Relaxed surfaces of AuZn2Mg (F-43m)

Miller indices refer to the conventional cell with roughly a = 6.4 Å. A slab's termination, or an adsorbate's site, needn't be the most stable one. Unless it was free, the lattice is the bulk crystal's, which may come from another functional.

A (311) slab (7 Au, 7 Mg and 14 Zn atoms), relaxed in r2SCAN with the first 10 atoms held:
28
Lattice="4.4829 0 0 -2.2414 7.434 0 0 0 27.2227" pbc="T T F"
Zn 0 6.758 11.461
Au 0 4.055 11.939
Mg 0 1.352 12.417
Zn 2.241 6.082 12.895
Zn 2.241 3.379 13.372
Au 2.241 0.676 13.85
Mg 0 5.407 14.328
Zn 0 2.703 14.806
Zn 0 0 15.284
Au 2.241 4.731 15.762
Zn 0.004 1.604 7.488
Zn 0.005 4.413 7.615
Zn 2.247 5.654 7.755
Au 2.244 2.927 8.095
Mg 0.004 7.331 8.068
Zn 0 2.754 9.773
Au 2.243 7.375 9.924
Zn 2.241 1.578 10.393
Mg 2.241 4.621 10.414
Mg 2.237 2.038 16.392
Zn -0.031 6.697 16.92
Zn 0.001 3.939 17.042
Au -0.009 1 17.634
Zn 2.235 4.178 18.579
Zn 2.236 0.892 19.151
Au -0.007 5.428 19.25
Mg -0.005 2.721 19.699
Mg 2.235 6.764 19.837

A (311) slab (14 Au, 14 Mg and 28 Zn atoms), relaxed in r2SCAN with the first 22 atoms held:
56
Lattice="7.7646 0 0 2.5882 8.5841 0 0 0 27.7005" pbc="T T F"
Zn 6.47 0.39 11.461
Zn 7.765 4.682 11.461
Zn 3.882 1.171 11.939
Zn 5.176 5.463 11.939
Au 1.294 1.951 12.417
Au 2.588 6.243 12.417
Mg 6.47 2.731 12.895
Mg 7.765 7.023 12.895
Zn 3.882 3.512 13.372
Zn 5.176 7.804 13.372
Zn 0 0 13.85
Zn 1.294 4.292 13.85
Au 5.176 0.78 14.328
Au 6.47 5.072 14.328
Mg 2.588 1.561 14.806
Mg 3.882 5.853 14.806
Zn 7.765 2.341 15.284
Zn 9.059 6.633 15.284
Zn 5.176 3.121 15.762
Zn 6.47 7.413 15.762
Au 2.588 3.902 16.24
Au 3.882 8.194 16.24
Mg 4.713 0.921 7.207
Mg 1.399 1.897 7.655
Zn 6.463 2.768 8.05
Zn 7.791 6.974 7.982
Zn 3.811 3.525 8.121
Zn 5.155 7.818 8.1
Zn 3.076 6.116 8.268
Au 7.199 0.135 8.554
Au 8.61 4.463 8.605
Mg 5.855 5.268 8.99
Zn 3.262 1.35 9.558
Zn 7.822 2.308 10.169
Zn 9.031 6.651 10.197
Au 5.188 3.063 10.54
Au 6.471 7.454 10.574
Mg 2.615 3.97 10.749
Mg 3.837 8.113 10.704
Mg 6.491 0.617 16.998
Mg 7.59 4.55 16.963
Zn 3.647 0.806 17.394
Zn 1.307 1.979 17.528
Zn 2.363 6.283 17.539
Zn 5.075 6.172 17.578
Au 7.599 7.119 18.054
Mg 4.436 3.449 18.593
Au 7.082 2.611 19.092
Zn 1.628 4.025 19.5
Zn 6.562 5.074 19.645
Zn 0.436 0.218 19.725
Zn 5.31 0.8 19.676
Au 2.732 1.597 19.721
Au 3.665 5.87 19.739
Mg 5.694 7.605 20.249
Mg 8.938 6.698 20.332

A (110) slab (7 Au, 7 Mg and 14 Zn atoms), relaxed in r2SCAN with the first 12 atoms held:
28
Lattice="4.4829 0 0 0 6.3397 0 0 0 27.7686" pbc="T T F"
Au 0 0 11.643
Mg 2.241 1.585 11.643
Zn 0 3.17 11.643
Zn 2.241 4.755 11.643
Zn 2.241 0 13.884
Zn 0 1.585 13.884
Au 2.241 3.17 13.884
Mg 0 4.755 13.884
Au 0 0 16.126
Mg 2.241 1.585 16.126
Zn 0 3.17 16.126
Zn 2.241 4.755 16.126
Zn 0 3.732 6.601
Mg 2.241 1.894 6.85
Zn 2.241 4.849 7.179
Au 0 0.115 7.298
Zn 2.241 0.268 9.093
Zn 0 1.699 9.421
Au 2.241 3.158 9.443
Mg 0 4.775 9.39
Zn 0 1.699 18.348
Au 2.241 3.158 18.326
Mg 0 4.775 18.379
Zn 2.241 0.268 18.675
Au 0 0.115 20.471
Zn 2.241 4.849 20.59
Mg 2.241 1.894 20.919
Zn 0 3.732 21.167

A (331) slab (7 Au, 7 Mg and 14 Zn atoms), relaxed in r2SCAN with the first 10 atoms held:
28
Lattice="4.4829 0 0 2.2414 9.7702 0 0 0 24.1374" pbc="T T F"
Zn 2.241 5.656 10.432
Zn 4.483 4.114 10.796
Mg 2.241 2.571 11.16
Au 4.483 1.028 11.523
Zn 4.483 9.256 11.887
Zn 2.241 7.713 12.251
Mg 4.483 6.171 12.614
Au 2.241 4.628 12.978
Zn 4.483 3.085 13.341
Zn 2.241 1.543 13.705
Au 2.246 9.648 7.419
Zn 4.484 8.206 7.63
Zn 2.245 6.845 7.69
Zn 2.245 1.193 7.809
Mg 4.483 5.179 8.065
Au 2.238 3.69 8.673
Zn 4.481 2.17 8.899
Mg 2.235 8.806 9.808
Au 4.478 7.155 10.125
Mg 2.249 9.721 14.19
Au 4.494 8.191 14.315
Zn 2.26 6.66 14.93
Zn 4.508 5.32 15.427
Mg 2.27 3.721 15.679
Au 4.513 2.164 15.792
Zn 2.272 0.759 16.239
Mg 4.522 7.817 16.948
Zn 2.275 9.563 17.138

A (210) slab (16 Au, 16 Mg and 32 Zn atoms), relaxed in r2SCAN with the first 20 atoms held:
64
Lattice="7.7646 0 0 -2.5882 11.5747 0 0 0 25.6609" pbc="T T F"
Mg 0 1.736 11.413
Zn 1.294 4.63 11.413
Mg 2.588 7.524 11.413
Zn 3.882 10.417 11.413
Au 5.176 1.157 12.122
Zn 6.47 4.051 12.122
Au 0 6.945 12.122
Zn 1.294 9.839 12.122
Zn 2.588 0.579 12.83
Mg 3.882 3.472 12.83
Zn 5.176 6.366 12.83
Mg -1.294 9.26 12.83
Zn 0 0 13.539
Au 1.294 2.894 13.539
Zn 2.588 5.787 13.539
Au 3.882 8.681 13.539
Zn 6.47 2.315 14.248
Mg 0 5.209 14.248
Zn 1.294 8.102 14.248
Mg 2.588 10.996 14.248
Zn 5.244 5.826 7.07
Mg 5.921 3.248 7.258
Zn 0.006 5.414 7.46
Zn 0.024 10.238 8.004
Au 3.782 1.871 8.114
Mg 2.728 4.587 8.134
Zn 1.418 7.405 8.052
Au -1.19 7.821 8.071
Mg 5.009 10.023 8.336
Zn 1.283 0.957 8.575
Zn 3.899 7.198 8.671
Zn 6.338 0.843 8.782
Au 0.169 3.403 9.138
Au 2.508 9.458 9.291
Mg -1.236 5.745 9.942
Mg 3.801 0.12 10.082
Zn 5.287 2.939 10.1
Zn 0.078 8.712 10.185
Zn 2.534 2.716 10.299
Zn 5.246 8.21 10.607
Au 3.895 5.193 10.662
Au -1.366 10.932 10.786
Au -0.017 10.358 14.95
Au 5.186 4.581 14.956
Zn -1.148 7.666 15.176
Zn 4.185 1.921 15.444
Zn 2.507 4.229 15.529
Mg 3.845 6.952 15.571
Zn 5.144 9.88 15.572
Mg 1.435 1.193 15.663
Au 6.521 0.653 16.319
Au 1.233 6.625 16.502
Zn 1.608 11.216 17.036
Zn 6.43 5.842 17.103
Mg 5.695 3.097 17.479
Zn 2.607 8.74 17.467
Mg -0.158 9.013 17.472
Au 2.834 2.688 17.611
Zn 0.656 4.278 17.566
Au 5.078 8.002 17.627
Zn 3.859 5.185 17.745
Zn 0.323 1.845 18.156
Mg 4.791 10.614 18.309
Zn 2.199 0.222 18.435

A (211) slab (8 Au, 8 Mg and 16 Zn atoms), relaxed in r2SCAN with the first 16 atoms held:
32
Lattice="4.4829 0 0 0 10.9808 0 0 0 23.3787" pbc="T T F"
Mg 0 0.915 9.748
Au 0 3.66 9.748
Zn 0 6.405 9.748
Zn 0 9.151 9.748
Au 2.241 0 11.042
Zn 2.241 2.745 11.042
Zn 2.241 5.49 11.042
Mg 2.241 8.236 11.042
Zn 0 1.83 12.336
Mg 0 4.575 12.336
Au 0 7.321 12.336
Zn 0 10.066 12.336
Mg 2.241 0.915 13.63
Au 2.241 3.66 13.63
Zn 2.241 6.405 13.63
Zn 2.241 9.151 13.63
Zn 2.241 1.091 7.174
Mg 0 7.965 7.231
Zn 0 2.447 7.255
Zn 0 5.21 7.421
Au 0 10.711 7.411
Mg 2.241 3.823 8.158
Au 2.241 6.642 8.265
Zn 2.241 9.581 8.327
Zn 0 6.259 15.173
Zn 0 3.508 15.306
Mg 0 9.127 15.379
Au 0 0.869 15.621
Au 2.241 7.719 15.849
Zn 2.241 2.22 16.062
Zn 2.241 10.504 16.072
Mg 2.241 4.992 16.194

A (310) slab (11 Au, 11 Mg and 22 Zn atoms), relaxed in r2SCAN with the first 12 atoms held:
44
Lattice="6.3397 0 0 0 10.024 0 0 0 24.344" pbc="T T F"
Au 0 2.005 11.17
Zn 3.17 2.005 11.17
Mg 1.585 7.017 11.17
Zn 4.755 7.017 11.17
Zn 1.585 0 12.172
Mg 4.755 0 12.172
Zn 0 5.012 12.172
Au 3.17 5.012 12.172
Mg 1.585 3.007 13.174
Zn 4.755 3.007 13.174
Au 0 8.019 13.174
Zn 3.17 8.019 13.174
Zn 4.917 2.129 6.833
Zn 3.285 0.075 7.283
Mg 0.745 3.643 7.322
Au 5.946 9.824 7.347
Zn 4.628 4.691 7.352
Mg 4.438 7.553 7.641
Zn 1.629 8.18 8.053
Zn 2.506 5.673 8.238
Au 2.996 2.862 8.401
Au 0.035 6.032 8.956
Mg 1.363 0.874 9.154
Zn 4.739 1.077 9.378
Zn 5.984 8.7 9.763
Mg 4.768 4.099 10.112
Au 3.222 9.016 10.145
Zn 1.512 4.052 10.247
Zn 1.512 5.972 14.097
Au 3.222 1.008 14.199
Mg 4.768 5.925 14.232
Zn 5.984 1.324 14.581
Zn 4.739 8.947 14.966
Mg 1.363 9.15 15.19
Au 0.035 3.992 15.388
Au 2.996 7.162 15.943
Zn 2.506 4.351 16.106
Zn 1.629 1.845 16.291
Mg 4.438 2.471 16.703
Au 5.946 0.2 16.997
Zn 4.628 5.333 16.992
Mg 0.745 6.381 17.022
Zn 3.285 9.949 17.061
Zn 4.917 7.895 17.511
